Relaxed structures: amorphous La50Hf35Ta15 oxide

A learned potential made each cell by melting and quenching, and DFT then relaxed it at 0 K.

A cell of the glass, with its volume free (Hf12La17O62Ta5), relaxed in r2SCAN+rVV10:
96
Lattice="11.191 0 0 0 11.191 0 0 0 11.191" pbc="T T T"
O 7.485 7.435 0.078
Hf 4.602 4.092 0.174
O 6.218 2.947 0.405
La 10.252 3.779 0.402
O 4.125 8.559 0.529
O 0.114 6.087 0.733
O 9.767 8.517 0.661
O 8.556 5.221 0.835
Hf 7.673 9.37 0.793
O 7.097 0.3 0.898
O 5.358 5.936 0.994
O 1.213 8.862 1.115
Hf 2.933 10.025 1.345
O 8.828 2.164 1.446
O 2.784 6.667 1.704
O 4.316 0.336 1.76
Hf 7.277 6.316 1.95
O 3.821 3.175 1.995
Hf 10.912 7.61 2.04
O 6.37 8.4 2.039
La 1.831 4.621 2.138
Ta 4.461 7.43 2.103
O 8.59 10.207 2.52
La 6.797 2.328 2.56
O 10.941 3.495 2.599
O 1.893 0.076 2.763
O 8.986 7.167 2.987
Hf 3.392 1.558 3.08
O 7.153 4.605 3.123
O 3.641 8.881 3.173
La 10.639 1.382 3.254
O 5.521 6.698 3.545
O 11.063 8.977 3.578
O 0.458 6.179 3.677
O 3.008 5.483 3.988
O 1.861 2.579 4.075
Hf 9.164 9.311 4.114
O 8.621 2.431 4.186
O 4.814 1.74 4.433
La 9.202 4.894 4.422
La 1.902 9.548 4.651
O 9.586 11.099 5.017
La 5.158 4.871 5.13
Ta 1.616 5.72 5.184
La 5.414 8.486 5.287
O 7.902 8.538 5.435
O 1.351 0.418 5.6
O 0.248 4.342 5.622
O 7.323 5.653 5.778
O 10.765 1.919 5.913
Hf 8.61 1.651 6.021
Ta 1.483 2.561 5.998
O 3.94 10.349 5.956
O 4.509 6.7 6.124
O 1.552 7.34 6.14
O 2.631 4.28 6.175
O 6.883 0.678 6.278
O 11.173 9.365 6.349
Hf 4.892 1.15 6.491
O 9.883 6.212 6.604
Ta 11.019 0.009 6.783
O 8.774 3.464 6.876
O 2.97 1.824 6.96
Hf 7.95 7.103 6.984
O 5.383 3.08 7.093
O 9.35 0.47 7.601
Hf 11.155 7.665 7.553
O 6.409 8.367 7.588
Hf 10.509 4.4 7.686
O 0.859 3.139 7.863
O 9.294 8.247 8.193
O 5.017 0.164 8.299
La 3.019 10.007 8.29
La 7.419 10.35 8.293
O 0.814 11.153 8.347
La 3.152 3.843 8.51
O 0.404 5.924 8.591
La 7.024 3.829 8.677
O 7.542 6.121 8.707
O 3.497 7.963 9.006
O 0.729 8.534 9.191
O 9.493 4.254 9.399
O 7.511 1.564 9.54
O 5.076 4.966 9.559
La 5.634 7.387 9.694
O 3.987 2.551 10.131
La 9.347 6.702 10.239
O 6.397 9.676 10.3
O 8.893 10.478 10.458
La 2.066 7.034 10.578
La 0.109 10.324 10.568
La 5.129 0.678 10.681
O 2.671 10.72 10.688
O 10.462 1.354 10.93
Ta 8.524 1.067 11.032
O 2.607 4.71 10.967

A cell of the glass, with its volume free (Hf12La17O62Ta5), relaxed in r2SCAN+rVV10:
96
Lattice="11.1096 0 0 0 11.1096 0 0 0 11.1096" pbc="T T T"
O 3.538 9.737 0.032
O 1.277 0.231 0.222
O 8.055 11.081 0.223
O 5.481 4.238 0.366
O 3.596 1.561 0.542
La 2.11 6.149 0.647
La 7.378 2.273 0.843
O 8.877 4.082 1.107
Hf 4.802 8.463 1.115
La 8.593 8.659 1.121
La 1.163 2.61 1.195
Hf 1.722 9.584 1.182
O 10.053 1.531 1.47
O 5.404 10.698 1.704
O 5.145 6.528 1.985
O 2.907 8.037 2.016
O 0.277 5.118 2.116
O 0.02 9.105 2.064
Hf 4.763 4.553 2.244
Ta 4.079 0.879 2.426
O 5.218 2.57 2.443
O 7.972 6.31 2.365
O 2.81 4.53 2.467
O 2.817 10.522 2.648
O 6.396 8.628 2.735
Hf 9.45 5.037 2.801
O 7.488 1.248 2.908
O 8.774 10.256 3.12
O 2.581 1.877 3.224
Hf 9.537 1.346 3.349
Hf 6.715 10.533 3.391
O 0.113 2.711 3.71
Hf 6.523 6.782 3.683
O 8.707 3.396 3.785
O 9.747 7.451 3.818
Hf 10.426 9.281 3.927
Hf 1.353 4.85 3.999
O 5.785 4.845 3.972
O 5.05 0.538 4.109
O 0.009 0.256 4.246
La 2.963 8.595 4.488
La 6.48 2.638 4.684
O 10.561 5.143 4.731
Ta 1.421 1.693 4.834
O 2.373 6.277 4.772
O 4.952 7.318 4.925
O 0.779 8.728 5.249
O 8.576 1.081 5.355
O 2.028 3.539 5.391
O 6.655 10.041 5.368
O 2.383 0.197 5.538
O 7.45 7.063 5.523
O 9.406 9.539 5.835
O 4.712 2.814 6.127
La 9.781 3.277 6.098
La 9.84 6.964 6.115
La 4.195 5.138 6.298
Hf 5.99 8.265 6.474
O 0.464 1.801 6.558
O 4.109 9.142 6.584
O 7.522 3.464 6.713
Ta 8.141 10.794 6.656
La 4.365 0.578 6.772
La 0.395 10.428 6.904
O 6.787 0.986 7.52
O 10.456 4.769 7.651
O 7.26 9.335 7.745
O 2.731 5.863 7.868
O 5.377 7.04 7.935
O 9.433 0.07 7.984
O 10.947 8.069 7.994
Ta 6.927 2.972 8.448
La 1.474 3.987 8.438
O 5.174 3.978 8.647
La 3.198 8.108 8.668
O 1.736 10.293 8.72
O 3.12 1.941 8.888
O 4.443 10.561 8.873
O 7.57 4.698 9.054
O 8.443 2.359 9.492
La 6.575 10.548 9.697
Ta 10.781 7.733 9.807
Hf 2.899 0.204 9.955
O 5.954 1.855 9.988
O 0.479 5.928 10.014
La 6.183 6.222 10.025
La 9.638 4.523 10.066
O 0.209 2.777 10.161
Hf 4.277 3.059 10.221
La 10.128 0.615 10.286
O 9.123 6.942 10.418
O 10.092 9.358 10.537
O 2.632 4.109 10.69
O 4.101 7.152 10.685
O 1.345 8.208 10.729
O 6.479 8.46 11.031

A cell of the glass, with its volume free (Hf12La18O66Ta6), relaxed in r2SCAN+rVV10:
102
Lattice="11.5001 0 0 0 11.5001 0 0 0 11.5001" pbc="T T T"
O 11.191 0.884 0.032
Ta 9.059 1.672 0.035
La 10.789 4.982 0.049
O 2.668 1.477 0.052
O 7.2 1.932 0.13
O 6.144 4.605 0.304
O 1.091 3.499 0.615
O 4.65 7.268 0.653
O 3.582 9.896 0.72
O 1.308 6.311 0.824
La 5.095 0.373 0.916
O 9.4 3.327 0.915
O 6.464 9.927 0.873
Hf 10.287 10.709 0.914
O 7.284 7.374 0.986
Hf 0.346 8.057 0.982
O 0.795 10.283 1.199
O 10.218 6.881 1.265
La 3.03 5.191 1.602
O 9.282 0.74 1.768
Hf 5.807 8.447 2.042
La 0.938 1.567 2.064
La 7.225 3.592 2.156
O 9.807 9.285 2.317
O 5.431 2.162 2.388
Hf 8.707 7.389 2.539
O 3.091 0.733 2.851
O 0.836 8.257 2.909
O 2.301 3.294 3.023
La 2.593 9.891 3.031
O 8.296 5.53 3.055
O 5.14 10.162 3.138
O 4.279 7.409 3.395
O 7.181 8.332 3.507
O 4.592 4.43 3.689
O 0.227 11.186 3.693
Hf 4.005 2.29 3.762
Hf 10.95 9.325 4.06
O 11.47 2.312 4.152
O 2.257 5.578 4.488
O 9.755 7.675 4.561
O 7.562 3.16 4.711
O 11.063 4.914 4.721
Ta 4.283 6.034 4.701
Hf 1.229 3.812 4.751
Ta 5.341 10.662 4.925
O 5.275 1.114 5.057
O 3.478 10.45 5.186
Hf 10.916 0.775 5.265
La 8.631 5.209 5.261
O 0.971 8.939 5.349
O 7.295 11.142 5.261
O 6.003 6.071 5.434
O 2.906 2.573 5.537
O 10.061 10.412 5.63
La 0.508 6.726 5.799
Hf 7.318 1.581 5.863
La 8.199 9.028 6.12
O 5.677 9.352 6.322
O 9.373 1.56 6.432
O 3.643 6.412 6.545
O 0.799 0.876 6.64
O 1.195 3.831 6.862
O 7.943 6.759 7.078
La 2.044 10.05 7.05
O 10.242 5.552 7.218
Ta 2.383 2.069 7.363
O 3.434 0.561 7.461
La 5.67 7.067 7.644
O 6.629 1.743 7.68
O 1.272 7.566 7.949
La 10.685 3.393 8.162
O 9.774 8.345 8.185
O 7.762 10.257 8.285
La 5.437 10.999 8.469
La 9.662 11.406 8.51
O 3.346 3.173 8.6
La 2.597 5.546 8.586
Ta 9.152 6.397 8.626
O 0.289 10.327 8.732
O 5.787 5.158 9.045
O 1.281 1.777 9.094
O 3.241 9.903 9.138
Hf 0.017 8.374 9.294
O 9.102 4.653 9.405
O 9.46 1.971 9.65
La 5.991 2.982 9.681
O 0.8 4.313 9.667
O 4.067 6.841 9.688
O 7.589 6.932 9.746
O 5.613 8.924 9.802
O 10.65 6.663 9.904
O 5.109 0.867 10.17
Ta 2.071 3.008 10.548
Hf 3.741 8.607 10.64
La 7.799 9.13 10.647
La 1.658 11.12 10.58
O 1.585 8.449 10.731
Hf 5.928 6.237 10.821
O 3.422 4.272 10.913
O 8.926 11.189 10.874
O 10.519 9.108 11.088

A cell of the glass, with its volume free (Hf13La17O64Ta5), relaxed in r2SCAN+rVV10:
99
Lattice="11.2739 0 0 0 11.2739 0 0 0 11.2739" pbc="T T T"
O 5.698 11.234 0.046
O 7.861 1.799 0.064
O 0.379 3.602 0.119
La 3.569 6.99 0.233
La 3.457 11.238 0.208
O 7.048 4.302 0.336
O 3.379 2.637 0.436
O 9.263 5.874 0.452
O 6.513 6.999 0.699
O 2.365 8.985 0.663
O 8.032 10 0.764
O 1.395 6.072 1.045
O 10.244 1.261 1.246
Hf 1.997 4.101 1.206
La 9.397 8.203 1.197
Hf 7.188 0.427 1.339
La 9.323 3.551 1.456
Ta 0.307 0.072 1.85
La 5.443 3.313 1.87
O 3.725 5.137 1.902
O 2.131 0.54 2.034
O 10.993 9.574 2.245
O 5.407 0.908 2.476
O 7.514 2.754 2.739
O 1.132 3.377 2.81
O 7.769 0.041 3.236
La 1.305 7.818 3.166
La 6.279 7.627 3.268
O 10.866 6.349 3.359
O 8.525 8.193 3.401
O 0.006 0.598 3.645
O 5.78 5.3 3.564
O 9.637 3.982 3.738
O 3.866 7.749 3.742
O 3.826 3.265 3.771
Ta 3.903 5.101 3.997
Hf 0.239 4.581 4.209
Hf 6.1 0.482 4.328
La 2.237 1.401 4.251
O 2.039 5.729 4.304
La 9.541 10.346 4.305
O 2.015 10.017 4.482
O 5.853 9.644 4.586
Hf 7.976 3.218 4.743
Hf 3.771 9.332 5.052
O 4.212 0.228 5.16
O 11.119 8.609 5.175
O 6.32 2.186 5.276
La 9.34 6.914 5.293
O 6.735 7.388 5.545
O 1.2 3.151 5.63
O 4.108 5.195 5.85
O 9.124 2.119 5.866
O 8.002 4.795 6.004
O 11 5.369 5.982
O 7.772 11.016 5.97
Hf 0.924 9.838 6.369
O 10.462 10.971 6.361
O 2.458 8.341 6.536
Hf 6.71 9.215 6.583
O 1.911 0.493 6.699
La 2.052 5.814 6.932
O 4.577 9.531 6.867
O 8.651 8.583 6.98
La 5.999 5.798 7.109
Ta 8.993 0.6 7.289
Hf 1.349 2.334 7.433
La 4.38 0.57 7.572
La 9.704 4.09 7.586
O 3.318 3.03 7.769
O 10.692 1.778 7.93
O 6.07 8.014 8.12
O 6.31 10.809 8.08
O 3.979 6.368 8.159
O 0.321 9.285 8.238
O 7.98 2.014 8.258
O 0.8 4.158 8.34
O 10.237 6.531 8.3
Hf 3.925 8.334 8.447
Hf 9.777 8.412 8.659
O 9.126 10.667 8.788
O 7.136 5.07 9.146
O 2.934 10.193 9.164
O 2.056 1.763 9.54
O 2.136 7.489 9.553
O 5.242 2.706 9.674
Ta 3.383 3.159 9.734
Hf 7.337 3.014 9.849
O 9.313 3.679 9.963
O 8.29 7.709 10.003
La 6.759 9.601 9.994
Hf 1.305 9.252 10.129
La 10.841 1.658 10.241
La 0.224 5.733 10.227
O 4.691 8.57 10.3
O 2.827 4.82 10.374
O 10.845 8.241 10.543
Ta 7.603 6.022 10.807
O 0.716 11.018 11.127

A cell of the glass, with its volume free (Hf12La17O62Ta5), relaxed in r2SCAN+rVV10:
96
Lattice="11.087 0 0 0 11.087 0 0 0 11.087" pbc="T T T"
O 1.53 0.935 0.235
O 3.079 3.071 0.341
Hf 10.861 6.32 0.312
Hf 0.263 10.273 0.466
O 7.432 9.616 0.793
O 6.57 1.395 1.06
O 1.639 5.679 1.06
O 4.33 8.409 1.133
O 11.076 8.135 1.244
O 7.103 6.771 1.275
O 0.481 2.901 1.544
O 9.825 10.997 1.548
O 4.334 5.802 1.678
O 7.083 3.87 1.849
O 10.225 5.141 1.789
Hf 2.336 1.909 1.857
La 5.424 10.365 1.946
O 4.312 1.487 1.979
O 1.541 10.198 2.166
Ta 5.647 7.026 2.467
La 2.278 7.799 2.461
La 8.984 8.961 2.584
Ta 0.844 4.623 2.731
Ta 6.461 2.328 2.816
O 2.509 3.716 2.98
La 10.127 1.708 3.15
O 6.536 8.647 3.242
La 8.439 5.135 3.403
O 9.626 7.071 3.583
O 1.524 1.426 3.683
O 6.401 0.565 3.796
O 6.222 5.864 3.807
O 8.052 2.666 3.918
O 1.456 6.013 3.886
O 4.067 7.408 3.888
O 5.206 3.097 3.952
O 3.51 10.305 3.966
O 10.795 3.929 4.108
O 10.663 10.717 4.137
Ta 1.59 10.57 4.16
La 3.967 5.043 4.56
O 1.404 8.694 4.646
La 4.216 1.244 5.138
O 9.145 9.092 5.383
La 6.885 9.631 5.432
La 10.731 7.172 5.524
O 10.108 1.749 5.73
O 8.624 5.669 5.927
O 1.899 0.173 5.999
O 3.161 3.188 6.098
La 3.513 8.535 6.106
Hf 9.93 10.831 6.089
La 0.863 3.08 6.275
O 6.086 7.594 6.323
La 7.857 2.55 6.424
O 6.028 4.555 6.366
O 5 10.442 6.428
O 8.095 0.239 6.614
Ta 7 6.064 6.834
O 3.467 6.153 6.755
O 5.694 1.756 6.96
O 0.515 5.293 7.245
O 1.526 8.056 7.473
O 10.909 10.205 7.648
O 9.644 7.341 7.892
La 4.547 3.602 8.007
O 8.725 3.919 8.219
Hf 5.412 0.11 8.343
Hf 2.171 6.235 8.262
O 0.76 2.34 8.525
O 3.849 9.701 8.511
La 1.785 0.324 8.563
Hf 10.028 5.357 8.59
O 6.884 6.068 8.692
Hf 10.969 8.548 8.763
O 3.865 1.491 9.017
O 6.837 9.943 8.956
O 2.778 4.578 9.192
O 6.407 1.644 9.557
O 0.582 6.787 9.575
O 3.431 6.984 9.914
O 10.648 0.457 10.029
O 10.963 4.432 10.131
La 7.569 8.003 10.167
O 1.604 9.391 10.155
Hf 3.562 8.975 10.32
O 9.792 9.111 10.289
O 9.093 6.138 10.358
La 8.262 0.309 10.531
Hf 0.05 2.433 10.529
O 5.203 3.968 10.452
La 7.618 4.116 10.664
O 4.55 10.813 10.799
Hf 4.805 1.826 10.904
O 9.199 2.469 11.027
Hf 3.491 5.008 11.079

A cell of the glass, with its volume free (Hf12La19O65Ta5), relaxed in r2SCAN+rVV10:
101
Lattice="11.3148 0 0 0 11.3148 0 0 0 11.3148" pbc="T T T"
O 1.197 4.986 0.004
O 3.576 1.413 0.101
O 4.025 4.175 0.126
O 2.654 9.778 0.325
Ta 0.519 6.672 0.407
O 0.141 8.792 0.691
Ta 5.16 5.672 0.779
La 1.577 2.751 0.85
La 9.276 3.937 0.909
Hf 4.987 2.517 1.007
O 9.118 1.38 1.073
O 10.089 6.189 1.236
O 6.626 10.856 1.173
Ta 1.19 10.385 1.348
Ta 8.629 10.692 1.437
O 6.847 6.38 1.594
O 8.368 8.803 1.864
O 5.721 4.042 2.131
O 1.247 6.815 2.164
O 1.402 0.81 2.258
O 11.048 3.406 2.33
O 4.109 6.199 2.277
O 5.375 8.706 2.337
O 10.397 10.645 2.265
O 5.348 1.272 2.682
O 2.782 3.305 2.846
La 10.543 8.226 2.895
O 1.382 9.515 3.024
Ta 5.806 10.431 2.973
O 7.946 0.126 3.312
Hf 6.978 7.412 3.312
La 3.19 8.104 3.39
La 10.349 1.475 3.58
La 0.885 4.908 3.796
O 4.087 10.491 3.777
O 8.172 3.004 4.134
La 4.41 4.664 4.075
O 8.754 6.873 4.06
O 6.862 9.259 4.139
La 2.843 1.325 4.171
Hf 6.574 1.809 4.167
O 5.795 6.577 4.673
O 2.785 6.151 4.82
O 0.124 6.982 4.839
O 6.203 0.077 5.044
O 10.048 9.439 5.005
O 0.747 0.952 5.165
O 10.773 3.624 5.153
O 5.124 2.584 5.284
Hf 8.129 10.325 5.328
O 9.239 0.694 5.666
O 2.552 3.313 5.782
O 2.605 9.056 5.798
Hf 8.821 3.916 5.855
Hf 9.735 7.445 5.85
O 8.017 8.442 6.195
La 0.692 10.319 6.253
La 4.596 10.281 6.647
O 9.537 5.611 6.656
La 1.812 7.02 6.738
O 7.105 4.416 6.757
O 3.075 0.709 6.869
La 0.629 2.839 7.096
La 5.84 6.38 7.074
Hf 4.047 2.658 7.196
O 7.348 10.904 7.296
O 9.27 2.792 7.387
O 10.959 7.717 7.504
O 5.814 8.59 7.593
Hf 9.11 0.721 7.686
O 4.603 4.477 7.896
O 9.59 10.022 7.976
O 0.661 5.103 8.165
Hf 7.71 8.985 8.175
O 3.568 7.147 8.326
O 5.377 1.693 8.371
O 11.029 0.851 8.483
O 2.526 2.795 8.65
Hf 10.115 5.853 8.632
O 8.269 7.073 8.558
O 1.863 9.612 8.625
La 7 3.558 9.071
O 4.349 10.242 9.326
La 2.582 0.494 9.465
O 8.367 1.328 9.462
La 2.86 5.092 9.51
La 11.139 9.218 9.591
O 9.061 4.707 9.883
Hf 3.372 8.491 9.866
La 6.253 0.101 10.111
O 7.195 9.182 10.071
O 10.438 7.073 10.211
O 1.69 7.404 10.303
Hf 10.122 1.097 10.562
O 6.424 5.374 10.554
O 10.857 2.848 10.903
O 0.593 0.169 11.023
O 4.354 7.06 10.999
La 8.041 7.191 11.023
O 9.309 10.491 10.997
O 6.451 2.319 11.109
